Relaxed surfaces of As2SnGe17 (R3m)

Miller indices refer to the conventional cell with roughly a = 4.0 Å, c = 102.1 Å. A slab's termination, or an adsorbate's site, needn't be the most stable one. Unless it was free, the lattice is the bulk crystal's, which may come from another functional.

A (11-29) slab (12 As, 102 Ge and 6 Sn atoms), relaxed in r2SCAN+rVV10 with the first 44 atoms held:
120
Lattice="6.9128 0 0 -1.1521 34.1867 0 0 0 25.9274" pbc="T T F"
Ge 4.609 20.551 10.824
Ge 3.456 9.744 10.928
Ge 1.152 10.55 11.072
As 5.761 33.328 11.069
Sn 4.609 0.354 11.285
Ge 4.609 22.962 11.253
Ge 2.304 23.768 11.396
Ge 1.152 12.961 11.501
Ge 5.761 13.767 11.644
Ge 4.609 2.955 11.748
Ge 2.304 26.182 11.825
Ge 2.304 3.763 11.891
Ge 0 26.982 11.968
Ge 5.761 16.178 12.073
Ge 3.456 16.984 12.216
Ge 2.304 6.177 12.321
Ge 0 29.392 12.396
Ge 0 6.983 12.464
Ge 3.456 19.395 12.645
As 4.609 30.418 12.579
Ge 1.152 20.201 12.788
Ge 0 9.395 12.893
Ge 4.609 10.201 13.037
As 2.304 32.978 13.034
Sn 1.152 0.004 13.25
Ge 1.152 22.613 13.217
Ge 5.761 23.419 13.361
Ge 4.609 12.612 13.465
Ge 2.304 13.418 13.609
Ge 1.152 2.605 13.712
Ge 5.761 25.833 13.79
Ge 5.761 3.413 13.856
Ge 3.456 26.633 13.932
Ge 2.304 15.829 14.038
Ge 0 16.635 14.181
Ge 5.761 5.827 14.286
Ge 3.456 6.634 14.429
Ge 3.456 29.042 14.361
As 1.152 30.069 14.544
Ge 0 19.046 14.61
Ge 4.609 19.852 14.753
Ge 3.456 9.045 14.858
Ge 1.152 9.851 15.001
As 5.761 32.629 14.999
Ge 1.997 11.009 7.316
Ge 4.576 22.713 7.321
Ge 4.865 3.766 7.446
Ge 5.673 14.214 7.4
As 5.549 33.334 7.465
Ge -0.16 27.543 7.598
Sn 4.91 1.025 7.763
Ge 3.445 17.772 7.914
Ge 2.587 7.03 8.048
Ge 0.985 13.155 8.001
Ge 2.785 24.317 7.959
Ge 2.124 26.637 8.16
Ge 2.714 4.559 8.392
As 4.664 30.897 8.419
Ge 5.473 16.458 8.483
Ge 3.704 20.395 8.497
Ge 0.385 7.765 8.905
Ge -0.008 10.216 8.854
Ge 4.33 10.905 8.926
Ge -0.231 29.615 8.966
As 2.235 33.609 9.105
Ge 1.47 20.942 9.228
Sn 1.093 0.656 9.266
Ge 1.012 23.311 9.297
Ge 5.554 24.058 9.306
Ge 4.646 13.278 9.523
Ge 1.123 3.304 9.732
Ge 2.381 14.185 9.699
Ge 5.692 4.084 9.833
Ge 5.832 26.527 9.767
Ge 2.452 16.635 9.991
Ge 3.527 27.383 9.995
Ge 0.078 17.278 10.201
Ge 5.739 6.526 10.32
Ge 3.399 7.333 10.445
Ge 3.496 29.841 10.437
As 1.136 30.768 10.63
Ge -0.012 19.683 10.652
Ge 4.609 22.288 15.174
Ge 2.257 22.973 15.39
Sn 3.332 33.696 15.37
Ge 1.203 12.259 15.479
Ge 5.781 13.066 15.607
Ge 4.589 2.21 15.716
Ge 2.336 25.429 15.783
Ge 2.267 3.008 15.878
Ge -0.026 26.123 15.973
Ge 5.804 15.494 16.072
Ge 2.267 5.44 16.232
Ge 3.508 16.383 16.187
Ge 0.013 28.625 16.182
Ge -0.029 6.275 16.413
As 4.717 29.737 16.415
Ge 3.583 18.819 16.691
Ge 1.277 19.707 16.675
Sn 0.308 33.734 16.881
Ge 0.259 8.674 16.993
Ge 4.204 11.861 17.03
Ge 4.599 9.393 17.075
Ge 6.066 3.128 17.421
Ge 5.843 22.263 17.357
Ge 5.334 24.719 17.394
Ge 1.886 15.131 17.502
Ge 1.42 22.035 17.515
Ge 3.286 28.125 17.521
As 2.269 32.079 17.486
Ge 1.998 12.637 17.86
Ge 1.337 2.052 18.023
Ge 3.625 6.471 17.96
Ge -0.408 18.505 17.961
As 1.441 29.642 17.965
Ge 3.162 25.698 18.178
Ge -0.255 16.009 18.394
Ge 5.832 5.353 18.536
Ge 2.571 8.601 18.615
Ge 4.741 20.107 18.609

A (1 1 -2 12) slab (12 As, 102 Ge and 6 Sn atoms), relaxed in r2SCAN+rVV10 with the first 44 atoms held:
120
Lattice="6.9128 0 0 2.3043 34.592 0 0 0 25.8171" pbc="T T F"
Ge 5.761 9.807 10.779
Ge 4.609 19.009 10.91
Ge 2.304 2.19 11.023
Ge 2.304 19.806 11.099
Ge 6.913 2.987 11.212
Ge 5.761 12.19 11.344
As 5.761 29.368 11.316
Ge 3.456 12.986 11.533
Sn 3.456 30.567 11.6
Ge 2.304 22.191 11.665
Ge 6.913 5.371 11.778
Ge 6.913 22.982 11.852
Ge 4.609 6.167 11.967
Ge 3.456 15.369 12.098
Ge 3.456 33.137 12.21
Ge 1.152 16.166 12.287
Ge 6.913 25.363 12.417
Ge 8.065 33.936 12.399
Ge 4.609 8.55 12.532
Ge 2.304 9.346 12.72
As 4.609 26.378 12.658
Ge 8.065 18.549 12.852
Ge 5.761 1.73 12.965
Ge 5.761 19.345 13.041
Ge 3.456 2.527 13.154
Ge 2.304 11.729 13.286
As 2.304 28.908 13.258
Ge 6.913 12.526 13.474
Sn 6.913 30.107 13.542
Ge 5.761 21.731 13.607
Ge 3.456 4.91 13.719
Ge 3.456 22.522 13.794
Ge 1.152 5.707 13.908
Ge 6.913 14.908 14.04
Ge 4.609 15.705 14.228
Ge 6.913 32.677 14.152
Ge 4.609 33.476 14.341
Ge 3.456 24.903 14.359
Ge 1.152 8.089 14.473
As 8.065 25.917 14.599
Ge 5.761 8.886 14.662
Ge 4.609 18.088 14.794
Ge 2.304 1.269 14.907
Ge 2.304 18.885 14.983
Ge 2.106 2.581 7.24
Ge 3.286 20.355 7.363
Ge 5.618 12.184 7.503
Ge 6.936 23.523 7.509
Ge 7.237 6.581 7.627
Sn 4.084 31.029 7.787
Ge 0.306 4.096 7.909
Ge 3.783 16.305 7.874
As 5.703 28.963 7.862
Ge 5.509 0.31 8.064
Ge 2.237 22.436 8.113
Ge 3.867 13.776 8.207
Ge 5.046 7.473 8.437
Ge 0.983 0.647 8.478
Ge 2.046 10.196 8.507
As 4.719 26.753 8.526
Ge 4.532 9.928 8.604
Ge 1.574 17.041 8.759
Ge 8.116 19.531 8.872
Ge 6.832 25.532 8.947
Ge 5.543 20.278 8.985
Ge 5.653 2.631 9.083
Ge 3.349 3.509 9.226
As 2.321 29.78 9.345
Ge 2.191 12.493 9.417
Ge 6.791 13.357 9.477
Sn 6.874 30.964 9.559
Ge 5.837 22.664 9.687
Ge 3.485 5.958 9.76
Ge 3.526 23.45 9.911
Ge 1.133 6.702 10.02
Ge 6.861 15.778 10.101
Ge 6.996 33.69 10.114
Ge 4.541 16.633 10.282
Ge 4.619 34.373 10.385
Ge 3.467 25.832 10.529
Ge 1.193 9.103 10.552
As 8.054 26.777 10.677
Ge 6.927 2.111 15.111
Ge 5.827 11.241 15.257
Ge 3.501 12.067 15.435
As 5.754 28.506 15.352
Ge 2.363 21.274 15.61
Ge 6.953 4.481 15.745
Sn 3.311 29.65 15.663
Ge 6.93 22.019 15.754
Ge 4.601 5.248 15.932
Ge 3.363 14.435 15.984
Ge 6.918 24.433 16.162
Ge 1.026 15.176 16.252
Ge 3.63 32.318 16.256
Ge 8.076 32.968 16.363
Ge 5.492 0.777 16.507
Ge 4.763 7.687 16.539
As 4.664 25.479 16.475
Ge 2.396 8.399 16.629
Ge 1.966 10.769 16.787
Ge 1.436 17.538 16.905
Ge 5.806 18.238 17.038
Ge 5.435 20.667 17.124
Sn 7.588 29.264 17.143
Ge 3.246 1.391 17.22
Ge 2.967 3.937 17.288
Ge 3.274 23.759 17.501
Ge 6.672 11.31 17.609
Ge 4.811 15.269 17.749
Ge 6.241 31.912 17.704
As 2.268 27.285 17.778
Ge 0.675 7.256 17.892
Ge 3.226 21.342 18.027
Ge 0.766 4.725 18.172
As 8.241 25.053 18.189
Ge 6.9 13.962 18.267
Ge 4.6 33.704 18.27
Ge 3.789 17.389 18.511
Ge 5.846 8.854 18.57

A (1 1 -2 12) slab (12 As, 102 Ge and 6 Sn atoms), relaxed in r2SCAN+rVV10 with the first 44 atoms held:
120
Lattice="6.9128 0 0 2.3043 34.592 0 0 0 25.7987" pbc="T T F"
As 8.065 27.759 10.829
Ge 5.761 10.728 10.892
Ge 4.609 19.93 11.023
Ge 2.304 3.111 11.137
Ge 2.304 20.727 11.212
Ge 6.913 3.908 11.325
As 5.761 30.289 11.429
Ge 5.761 13.111 11.457
Ge 3.456 13.907 11.646
Sn 3.456 31.488 11.713
Ge 2.304 23.112 11.778
Ge 6.913 6.291 11.891
Ge 6.913 23.903 11.966
Ge 4.609 7.088 12.08
Ge 3.456 16.29 12.211
Ge 3.456 34.058 12.323
Ge 1.152 17.086 12.4
Ge 5.761 0.265 12.512
Ge 6.913 26.284 12.53
Ge 4.609 9.471 12.645
Ge 2.304 10.267 12.834
As 4.609 27.299 12.771
Ge 8.065 19.47 12.965
Ge 5.761 2.651 13.078
Ge 5.761 20.266 13.154
Ge 3.456 3.448 13.267
Ge 2.304 12.65 13.399
As 2.304 29.829 13.371
Ge 6.913 13.447 13.588
Ge 5.761 22.652 13.72
Sn 6.913 31.028 13.655
Ge 3.456 5.831 13.832
Ge 3.456 23.443 13.907
Ge 1.152 6.628 14.021
Ge 6.913 15.829 14.153
Ge 4.609 16.626 14.342
Ge 6.913 33.598 14.265
Ge 3.456 25.824 14.472
Ge 4.609 34.397 14.454
Ge 1.152 9.01 14.586
As 8.065 26.838 14.713
Ge 5.761 9.807 14.775
Ge 4.609 19.009 14.907
Ge 2.304 2.19 15.02
Ge 4.681 19.628 7.096
Ge 2.102 3.523 7.357
Ge 5.669 13.235 7.606
Ge 6.845 24.558 7.634
Ge 2.906 21.273 7.739
Ge 7.232 7.526 7.754
Sn 4.045 32.039 7.905
Ge 7.214 5.037 8.028
As 5.685 29.984 7.961
Ge 5.502 1.242 8.177
Ge 3.935 14.95 8.195
Ge 7.876 17.876 8.171
Ge 2.177 23.547 8.187
Ge 3.466 17.495 8.297
Ge 0.978 1.58 8.589
Ge 5.044 8.442 8.556
Ge 2.096 11.251 8.642
As 4.706 27.762 8.647
Ge 4.563 10.915 8.693
Ge 8.018 20.21 9.092
Ge 5.647 21.043 9.122
Ge 6.801 26.563 9.11
Ge 5.649 3.564 9.195
Ge 3.347 4.446 9.345
As 2.321 30.728 9.446
Ge 2.251 13.608 9.469
Ge 6.789 14.364 9.627
Sn 6.872 31.896 9.683
Ge 5.837 23.493 9.755
Ge 3.487 6.902 9.873
Ge 3.543 24.36 10.026
Ge 1.144 7.655 10.138
Ge 4.689 0.026 10.228
Ge 6.942 16.787 10.203
Ge 2.311 0.705 10.494
Ge 4.619 17.534 10.479
Ge 1.205 10.075 10.645
Ge 3.465 26.769 10.636
Ge 6.92 3.035 15.23
Ge 2.242 19.644 15.171
Ge 5.811 12.167 15.348
As 5.759 29.422 15.462
Ge 3.541 13.09 15.559
Ge 2.318 22.097 15.676
Sn 3.32 30.582 15.77
Ge 6.941 5.417 15.859
Ge 6.865 22.758 15.902
Ge 4.585 6.174 16.051
Ge 3.588 15.468 16.221
Ge 1.223 16.163 16.311
Ge 6.916 25.229 16.255
Ge 3.628 33.229 16.354
Ge 8.102 33.902 16.458
Ge 5.482 1.705 16.629
As 4.653 26.286 16.607
Ge 4.731 8.628 16.656
Ge 2.372 9.41 16.731
Ge 2.027 11.804 16.934
Ge 5.867 18.768 17.104
Ge 1.423 18.488 17.227
Ge 5.376 21.204 17.246
Ge 3.23 2.282 17.345
Sn 7.651 30.038 17.271
Ge 2.967 4.837 17.398
Ge 6.451 14.923 17.62
Ge 3.291 24.493 17.587
Ge 6.672 12.302 17.695
As 2.29 27.985 17.83
Ge 6.346 32.738 17.778
Ge 0.682 8.207 17.994
Ge 3.187 22.073 18.083
Ge 0.778 5.673 18.276
Ge 4.688 16.576 18.254
As 8.235 25.776 18.293
Ge 4.669 34.489 18.366
Ge 5.815 9.757 18.707

A (1 1 -2 21) slab (12 As, 102 Ge and 6 Sn atoms), relaxed in r2SCAN+rVV10 with the first 46 atoms held:
120
Lattice="6.9128 0 0 -1.1521 36.442 0 0 0 25.169" pbc="T T F"
Ge 2.304 4.92 10.512
Ge 2.304 15.505 10.584
Ge 2.304 26.092 10.656
Ge 0 5.677 10.826
Ge 0 16.261 10.898
Ge 0 26.842 10.968
Ge 1.152 1.133 11.101
Ge 1.152 11.722 11.175
Ge 1.152 22.306 11.246
Ge 5.761 1.891 11.416
Ge 5.761 12.478 11.488
As 5.761 33.232 11.459
Ge 5.761 23.062 11.56
Ge 0 7.939 11.765
Ge 0 18.523 11.836
Ge 0 29.102 11.906
Sn 3.456 34.37 11.932
Ge 4.609 8.695 12.079
Ge 4.609 19.279 12.15
As 4.609 30.066 12.306
Ge 5.761 4.155 12.356
Ge 5.761 14.74 12.427
Ge 5.761 25.327 12.5
Ge 3.456 4.912 12.669
Ge 3.456 15.496 12.741
Ge 3.456 26.077 12.811
Ge 4.609 0.368 12.944
Ge 4.609 10.957 13.018
Ge 4.609 21.541 13.089
Ge 2.304 1.126 13.259
Ge 2.304 11.713 13.332
As 2.304 32.467 13.302
Ge 2.304 22.297 13.403
Ge 3.456 7.174 13.608
Ge 3.456 17.758 13.68
Ge 3.456 28.337 13.749
Sn 0 33.605 13.775
Ge 1.152 7.93 13.922
Ge 1.152 18.514 13.993
As 1.152 29.301 14.149
Ge 2.304 3.39 14.199
Ge 2.304 13.975 14.27
Ge 2.304 24.562 14.343
Ge 0 4.147 14.513
Ge 0 14.731 14.584
Ge 0 25.312 14.654
Ge 0.896 7.223 7.185
Ge 1.042 2.037 7.288
Ge 1.184 12.305 7.333
Ge 0.972 27.952 7.32
Ge 1.176 23.088 7.393
As -0.827 35.996 7.625
Ge 0.308 9.783 7.932
Ge 0.337 20.532 7.942
Ge 0.919 17.974 8.125
Ge 6.184 3.53 8.151
Ge 6.36 13.824 8.208
Ge -0.687 24.415 8.289
Ge 5.872 5.983 8.525
Ge 5.9 16.3 8.579
Ge -0.032 29.771 8.648
As 4.869 31.077 8.626
Sn 3.716 36.183 8.581
Ge 5.848 26.868 8.704
Ge 3.212 6.472 8.751
Ge 5.003 10.183 8.836
Ge 3.287 16.975 8.785
Ge 5.02 20.739 8.901
Ge 3.25 27.552 8.911
Ge 4.472 2.215 9.273
Ge 4.567 12.539 9.292
Ge 4.523 23.064 9.4
Ge 2.082 2.704 9.513
As 2.423 34.091 9.463
Ge 2.173 13.22 9.557
Ge 2.163 23.817 9.645
Ge 3.442 8.64 9.911
Ge 3.496 19.156 9.956
Sn 0.041 35.174 10.038
Ge 3.53 29.675 10.113
Ge 1.142 9.491 10.256
Ge 1.178 20.031 10.29
As 1.279 30.74 10.472
Ge -0.073 36.047 14.808
Ge 1.14 10.201 14.883
Ge 1.181 20.733 14.912
Ge 5.68 0.399 15.152
Ge 5.733 11.081 15.207
Ge 5.795 21.56 15.241
As 5.667 31.742 15.25
Ge 0.138 6.419 15.529
Ge -0.01 27.588 15.458
Ge 0.131 17.016 15.611
Sn 3.322 33.121 15.727
Ge 4.694 7.171 15.775
Ge 4.647 17.688 15.874
As 4.583 28.443 15.968
Ge 6.003 2.606 16.203
Ge 4.201 9.503 16.255
Ge 4.234 20.042 16.346
Ge 3.415 3.309 16.45
Ge 5.936 13.26 16.386
Ge 6.065 23.712 16.398
Ge 3.315 13.918 16.588
Ge 3.446 24.12 16.632
Ge 2.514 0.216 16.669
Ge 3.224 26.555 16.768
Ge 3.022 5.776 16.876
Sn 0.896 31.808 16.947
Ge 2.855 16.397 16.958
Ge 3.561 35.508 17.042
Ge 1.386 12.251 17.08
Ge 1.979 9.698 17.232
Ge 2.005 20.441 17.234
As 1.198 27.632 17.619
As 2.302 29.809 17.619
Ge 1.447 2.155 17.751
Ge 1.166 7.123 17.762
Ge 1.121 17.92 17.839
Ge 1.438 22.991 17.982

A (0 1 -1 11) slab (8 As, 68 Ge and 4 Sn atoms), relaxed in r2SCAN+rVV10 with the first 40 atoms held:
80
Lattice="3.9911 0 0 1.9956 35.9653 0 0 0 25.501" pbc="T T F"
Sn 1.996 31.282 10.375
Ge 3.991 34.928 10.517
Ge 3.991 2.43 10.591
Ge 1.996 5.895 10.664
Ge 3.991 9.359 10.737
Ge 1.996 12.822 10.811
Ge 3.991 16.286 10.884
Ge 1.996 19.751 10.957
Ge 3.991 23.212 11.029
As 3.991 29.723 11.019
As 1.996 26.884 11.181
Ge 1.996 33.754 11.305
Ge 1.996 1.258 11.381
Ge 3.991 4.723 11.454
Ge 1.996 8.187 11.527
Ge 3.991 11.65 11.6
Ge 1.996 15.114 11.674
Ge 3.991 18.579 11.747
Ge 1.996 22.045 11.821
Ge 3.991 25.502 11.892
Sn 3.991 30.064 13.609
Ge 1.996 1.212 13.826
Ge 1.996 33.71 13.751
Ge 3.991 4.677 13.899
Ge 1.996 8.141 13.972
Ge 3.991 11.604 14.045
Ge 1.996 15.068 14.118
Ge 3.991 18.533 14.192
Ge 1.996 21.994 14.264
As 1.996 28.505 14.254
As 3.991 25.666 14.415
Ge 3.991 32.536 14.54
Ge 3.991 0.04 14.615
Ge 1.996 3.505 14.689
Ge 3.991 6.969 14.762
Ge 1.996 10.432 14.835
Ge 3.991 13.896 14.908
Ge 1.996 17.361 14.982
Ge 3.991 20.827 15.056
Ge 1.996 24.284 15.126
Ge 3.992 0.383 6.836
Ge 3.993 7.226 6.992
Ge 1.998 17.736 7.231
Ge 1.995 24.734 7.421
Sn 3.992 32.901 7.643
As 1.996 31.214 7.691
Ge 2.002 10.693 7.786
Ge 1.998 3.929 7.904
Ge 3.994 14.399 7.971
Ge 3.993 2.549 8.101
Ge 3.992 35.485 8.051
Ge 1.997 6.324 8.171
Ge 3.997 9.393 8.225
Ge 1.998 13.068 8.33
Ge 3.994 21.339 8.298
Ge 3.994 16.798 8.402
Ge 1.999 19.929 8.479
Ge 3.991 23.761 8.543
As 3.988 28.395 8.475
Ge 1.994 26.902 8.719
Sn 1.999 28.532 16.901
As 3.996 26.814 17.003
Ge 3.992 31.898 17.019
Ge 1.994 35.736 17.077
Ge 1.995 2.926 17.167
Ge 3.991 6.651 17.234
Ge 1.992 10.341 17.344
Ge 3.989 34.325 17.267
Ge 3.99 13.418 17.404
Ge 1.995 17.19 17.46
Ge 1.994 5.321 17.613
Ge 3.991 20.225 17.573
Ge 3.99 22.619 17.563
As 1.995 24.092 17.578
Ge 3.99 15.811 17.661
Ge 3.987 9.031 17.763
Ge 1.997 30.952 18.172
Ge 3.99 1.972 18.325
Ge 1.995 12.512 18.579
Ge 1.995 19.339 18.742

A (0 1 -1 11) slab (8 As, 68 Ge and 4 Sn atoms), relaxed in r2SCAN+rVV10 with the first 40 atoms held:
80
Lattice="3.9911 0 0 1.9956 35.9653 0 0 0 25.501" pbc="T T F"
Sn 1.996 31.282 10.375
Ge 3.991 34.928 10.517
Ge 3.991 2.43 10.591
Ge 1.996 5.895 10.664
Ge 3.991 9.359 10.737
Ge 1.996 12.822 10.811
Ge 3.991 16.286 10.884
Ge 1.996 19.751 10.957
Ge 3.991 23.212 11.029
As 3.991 29.723 11.019
As 1.996 26.884 11.181
Ge 1.996 33.754 11.305
Ge 1.996 1.258 11.381
Ge 3.991 4.723 11.454
Ge 1.996 8.187 11.527
Ge 3.991 11.65 11.6
Ge 1.996 15.114 11.674
Ge 3.991 18.579 11.747
Ge 1.996 22.045 11.821
Ge 3.991 25.502 11.892
Sn 3.991 30.064 13.609
Ge 1.996 1.212 13.826
Ge 1.996 33.71 13.751
Ge 3.991 4.677 13.899
Ge 1.996 8.141 13.972
Ge 3.991 11.604 14.045
Ge 1.996 15.068 14.118
Ge 3.991 18.533 14.192
Ge 1.996 21.994 14.264
As 1.996 28.505 14.254
As 3.991 25.666 14.415
Ge 3.991 32.536 14.54
Ge 3.991 0.04 14.615
Ge 1.996 3.505 14.689
Ge 3.991 6.969 14.762
Ge 1.996 10.432 14.835
Ge 3.991 13.896 14.908
Ge 1.996 17.361 14.982
Ge 3.991 20.827 15.056
Ge 1.996 24.284 15.126
Ge 3.991 0.414 6.835
Ge 3.992 7.324 7.042
Ge 1.996 17.731 7.226
Ge 1.996 10.69 7.423
Ge 1.996 24.729 7.418
Sn 3.991 32.92 7.642
As 1.995 31.231 7.694
Ge 1.996 3.968 7.907
Ge 3.992 2.575 8.115
Ge 3.992 14.373 8.105
Ge 3.991 35.508 8.052
Ge 1.996 6.364 8.167
Ge 3.991 9.505 8.231
Ge 1.996 12.982 8.326
Ge 3.991 21.328 8.295
Ge 3.991 16.78 8.393
Ge 1.996 19.918 8.478
Ge 3.991 23.751 8.548
As 3.991 28.382 8.475
Ge 1.996 26.889 8.724
Sn 1.996 28.53 16.896
As 3.992 26.806 16.996
Ge 3.991 31.892 17.016
Ge 1.996 35.73 17.075
Ge 1.995 2.925 17.183
Ge 3.991 6.724 17.232
Ge 1.996 10.211 17.335
Ge 3.991 34.319 17.259
Ge 3.991 13.365 17.409
Ge 1.995 17.151 17.443
Ge 1.995 5.33 17.454
Ge 3.991 20.193 17.58
Ge 3.991 22.59 17.554
As 1.996 24.069 17.573
Ge 3.991 15.759 17.65
Ge 3.991 9.021 18.14
Ge 1.996 30.942 18.174
Ge 3.991 1.958 18.332
Ge 1.995 12.398 18.518
Ge 1.995 19.295 18.745

A (1 1 -2 24) slab (12 As, 102 Ge and 6 Sn atoms), relaxed in r2SCAN+rVV10 with the first 46 atoms held:
120
Lattice="6.9128 0 0 2.3043 37.2525 0 0 0 25.1498" pbc="T T F"
Ge 4.609 24.748 10.605
Ge 3.456 29.296 10.554
Ge 2.304 6.419 10.746
Ge 3.456 1.871 10.798
Ge 3.456 20.936 11.006
Ge 2.304 25.488 10.956
Ge 1.152 2.611 11.149
As 2.304 16.581 11.149
Ge 4.609 35.316 11.2
Ge 3.456 12.434 11.391
Ge 8.065 21.678 11.358
Ge 3.456 31.509 11.603
Ge 2.304 36.056 11.551
Sn 6.913 17.694 11.677
Ge 2.304 8.634 11.797
As 1.152 13.377 11.838
Ge 2.304 27.701 12.006
Ge 8.065 32.248 11.954
Ge 6.913 9.368 12.145
Ge 1.152 4.824 12.198
Ge 8.065 23.893 12.408
Ge 6.913 28.441 12.357
Ge 5.761 5.564 12.549
Ge 6.913 1.016 12.601
Ge 6.913 20.081 12.809
Ge 5.761 24.633 12.759
Ge 4.609 1.756 12.952
As 5.761 15.726 12.952
Ge 8.065 34.461 13.003
Ge 6.913 11.579 13.194
Ge 4.609 20.823 13.161
Ge 6.913 30.654 13.406
Ge 5.761 35.201 13.354
Sn 3.456 16.839 13.48
Ge 5.761 7.779 13.6
As 4.609 12.521 13.641
Ge 5.761 26.846 13.809
Ge 4.609 31.393 13.757
Ge 3.456 8.513 13.948
Ge 4.609 3.969 14.001
Ge 4.609 23.038 14.211
Ge 3.456 27.586 14.16
Ge 3.456 0.161 14.404
Ge 2.304 4.708 14.352
Ge 3.456 19.226 14.612
Ge 2.304 23.778 14.562
Ge 3.332 21.97 7.241
Ge 3.14 26.942 7.441
As 2.615 19.479 7.465
Ge 4.482 36.424 7.508
Ge 1.944 4.113 7.6
Ge 3.195 8.125 7.767
Ge 3.743 33.876 7.891
Ge 6.8 10.935 8.123
Ge 3.22 12.859 8.139
Ge 1.528 23.381 8.16
Ge 0.369 0.487 8.436
Ge 2.337 10.418 8.365
Ge 6.799 30.045 8.368
Ge 1.29 6.484 8.452
Sn 7.171 19.599 8.464
As 1.588 14.525 8.585
Ge 2.065 28.825 8.629
Ge 8.07 25.793 8.719
Ge 8.452 33.94 8.835
Ge 6.942 2.907 8.895
Ge 5.629 7.312 8.911
Ge 5.477 26.42 8.996
Ge 4.359 3.504 9.161
As 5.856 17.475 9.205
Ge 6.74 22.032 9.237
Ge 7.925 36.24 9.398
Ge 4.368 22.581 9.492
Ge 6.966 12.925 9.611
Ge 6.964 32.202 9.729
Ge 5.576 36.953 9.694
As 4.676 13.949 9.845
Sn 3.509 18.586 9.835
Ge 5.911 9.506 9.946
Ge 4.642 33.099 10.102
Ge 5.8 28.567 10.164
Ge 4.618 5.623 10.385
Ge 3.595 10.155 10.457
Ge 1.113 0.89 14.775
As 2.173 14.94 14.843
Ge 4.535 33.607 14.799
Ge 3.395 10.711 14.957
Ge 8.006 19.895 15.006
Ge 2.207 34.311 15.214
Ge 3.438 29.793 15.274
Sn 6.749 16.123 15.357
Ge 2.54 6.887 15.472
As 1.086 11.666 15.476
Ge 8.011 30.696 15.634
Ge 7.089 7.454 15.741
Ge 2.487 25.955 15.678
Ge 1.375 3.046 15.931
As 5.441 13.758 15.892
Ge 7.047 26.676 15.959
Ge 1.408 22.079 16.132
Ge 6.644 9.764 16.192
Ge 5.723 3.705 16.281
Ge 5.754 22.78 16.433
Ge 2.51 36.477 16.354
Ge 6.501 28.977 16.538
Ge 4.809 19.715 16.567
Ge 5.957 34.08 16.718
Ge 6.828 37.126 16.663
Ge 5.365 6.119 16.788
Ge 6.977 18.465 16.852
Sn 3.699 15.384 16.957
Ge 5.384 25.2 16.962
Ge 8.137 32.854 17.015
As 4.471 10.073 17.126
Ge 3.804 2.301 17.266
Ge 4.314 29.047 17.521
Ge 3.63 7.629 17.653
Ge 3.726 21.618 17.688
Ge 3.564 26.507 17.879
Ge 4.84 35.939 17.883

A (1 1 -2 18) slab (12 As, 102 Ge and 6 Sn atoms), relaxed in r2SCAN+rVV10 with the first 44 atoms held:
120
Lattice="6.9128 0 0 2.3043 35.7246 0 0 0 25.5251" pbc="T T F"
As 4.609 29.109 10.773
Ge 5.761 11.502 10.865
Ge 6.913 17.557 10.9
Ge 1.152 0.152 11.063
Ge 4.609 18.328 11.175
Ge 5.761 24.386 11.212
Ge 5.761 0.925 11.338
Ge 6.913 6.984 11.375
Ge 3.456 25.152 11.484
Ge 4.609 7.755 11.65
As 2.304 31.559 11.645
Ge 5.761 13.81 11.685
Ge 3.456 14.581 11.96
Ge 4.609 20.636 11.996
Sn 6.913 32.719 12.058
Ge 5.761 3.236 12.16
Ge 2.304 21.407 12.27
Ge 3.456 27.457 12.304
Ge 3.456 4.007 12.434
Ge 4.609 10.062 12.47
Ge 2.304 10.834 12.745
As 8.065 28.44 12.654
Ge 3.456 16.888 12.78
Ge 6.913 35.208 12.943
Ge 1.152 17.659 13.055
Ge 2.304 23.717 13.092
Ge 2.304 0.257 13.218
Ge 3.456 6.315 13.255
Ge 6.913 24.483 13.364
Ge 1.152 7.086 13.53
As 5.761 30.89 13.525
Ge 2.304 13.141 13.565
Ge 6.913 13.912 13.84
Ge 8.065 19.967 13.876
Sn 3.456 32.05 13.938
Ge 2.304 2.567 14.04
Ge 5.761 20.739 14.15
Ge 6.913 26.789 14.184
Ge 6.913 3.338 14.314
Ge 1.152 9.394 14.351
As 4.609 27.771 14.534
Ge 5.761 10.165 14.625
Ge 6.913 16.219 14.661
Ge 3.456 34.539 14.823
Ge 6.807 18.338 7.13
Ge 1.059 0.977 7.271
Ge 5.967 24.372 7.281
Ge 6.822 7.404 7.528
Ge 6.082 15.805 7.632
As 2.632 34.22 7.684
Ge 5.063 19.865 7.879
Ge 6.255 2.632 8.002
Ge 4.203 26.032 7.997
Ge 4.567 22.322 8.249
Ge 2.061 22.761 8.157
Ge 3.215 5.305 8.292
Ge 5.722 5.09 8.415
Ge 5.067 8.886 8.429
Ge 5.035 11.441 8.405
Ge 3.925 16.093 8.627
Sn 7.183 34.517 8.629
As 8.13 29.251 8.708
Ge 3.343 18.441 8.996
Ge 3.269 28.103 8.981
Ge 4.503 1.312 9.173
Ge 2.826 12.063 9.339
Ge 7.876 19.105 9.274
Ge 2.301 24.989 9.31
Ge 2.088 1.734 9.463
Ge 3.375 7.473 9.482
Ge 6.807 25.732 9.483
Ge 1.062 8.335 9.647
As 5.912 32.421 9.591
Ge 2.36 14.49 9.737
Ge 6.871 15.272 9.974
Ge 8.082 21.434 10.069
Sn 3.492 33.441 10.109
Ge 2.313 4.05 10.238
Ge 5.743 22.081 10.416
Ge 6.9 28.055 10.446
Ge 1.156 10.677 10.523
Ge 6.892 4.688 10.571
Ge 4.602 17.029 15.006
Ge 5.826 23.028 15.011
Ge 6.963 5.613 15.146
Ge 8.024 35.221 15.182
Ge 3.508 23.869 15.293
Ge 4.66 6.404 15.437
Ge 5.81 12.444 15.557
As 2.334 30.319 15.633
Ge 3.404 13.228 15.788
Ge 4.757 19.365 15.886
Sn 6.826 31.425 15.918
Ge 5.913 1.862 15.995
Ge 3.435 26.24 16.021
Ge 2.388 20.083 16.05
Ge 3.526 2.562 16.23
Ge 2.945 15.648 16.202
Ge 4.784 8.69 16.309
As 8.052 27.115 16.344
Ge 2.41 9.31 16.53
Ge 1.933 22.428 16.46
Ge 3.222 4.927 16.721
Ge 1.833 11.65 16.928
Ge 4.721 34.479 16.924
Ge 7.643 16.238 17.131
Ge 7.161 33.877 17.126
Ge 7.566 18.79 17.16
Ge 1.813 1.184 17.381
Ge 6.651 22.851 17.373
Ge 0.945 5.351 17.474
Sn 3.883 31.469 17.479
Ge 0.687 7.923 17.657
As 5.714 29.559 17.741
Ge 6.585 11.931 17.918
As 4.817 27.137 17.901
Ge 5.838 20.283 18.019
Ge 6.85 25.642 17.955
Ge 6.934 2.701 18.197
Ge 5.858 9.424 18.456
